Relaxed point defects in CuGaTe2 (I-42d)

Each is one defect in a periodic cell, named by the atoms that it adds and removes. Nearby atoms may have rearranged, and its site needn't be the most stable one. Unless it was free, the lattice is the bulk crystal's, which may come from another functional.

One Cu vacancy (Cu15Ga16Te32), relaxed in r2SCAN+rVV10:
63
Lattice="-11.9989 0 0 0 -11.9989 0 17.9983 17.9983 11.9578" pbc="T T T"
Ga -9.031 -9.022 0.039
Cu -5.999 -5.999 0
Cu 0 -5.999 0.001
Ga -2.968 -2.977 0.039
Te -1.383 -1.413 1.41
Te 1.383 1.413 1.41
Te -7.432 -7.498 1.494
Te -1.424 -7.516 1.491
Te -4.567 -4.501 1.494
Te 1.424 -4.483 1.491
Te -7.433 -1.502 1.495
Te -4.566 1.502 1.495
Cu -0.04 -2.948 2.942
Cu 0.04 2.948 2.942
Ga -2.987 -6.001 2.984
Ga 2.987 -5.998 2.984
Cu -6.005 -3.004 2.987
Ga -2.983 -0.045 2.957
Ga 2.983 0.045 2.957
Cu -5.994 3.004 2.987
Te -1.489 -4.411 4.472
Te 4.494 -4.432 4.488
Te -4.502 -1.579 4.484
Te 1.503 -1.565 4.463
Te -1.503 1.565 4.463
Te 4.502 1.579 4.484
Te -4.494 4.432 4.488
Te 1.489 4.411 4.472
Cu 2.988 -2.995 5.974
Ga 0 0 5.963
Ga 5.999 0 5.979
Cu -2.988 2.995 5.974
Cu 3.004 3.011 5.984
Ga 0 5.999 5.979
Ga 5.999 5.999 5.995
Cu 8.995 8.988 5.984
Te 1.567 1.505 7.47
Te 7.579 1.497 7.473
Te 4.435 4.496 7.495
Te 10.411 4.51 7.486
Te 1.588 7.489 7.486
Te 7.564 7.503 7.495
Te 4.42 10.502 7.473
Te 10.432 10.494 7.47
Ga 6.045 3.016 9.001
Ga 12 3.013 8.974
Cu 3.052 6.039 9.015
Cu 8.947 5.96 9.015
Ga 5.954 8.982 9.001
Ga 11.997 8.986 8.974
Cu 2.995 12.005 8.971
Cu 9.004 11.993 8.971
Te 7.412 4.616 10.548
Te 13.515 4.575 10.467
Te 4.586 7.383 10.548
Te 10.482 7.424 10.467
Te 7.501 10.566 10.463
Te 13.497 10.566 10.464
Te 4.498 13.432 10.463
Te 10.501 13.432 10.464
Ga 15.021 8.967 11.919
Ga 8.977 15.031 11.919
Cu 11.999 5.999 11.956
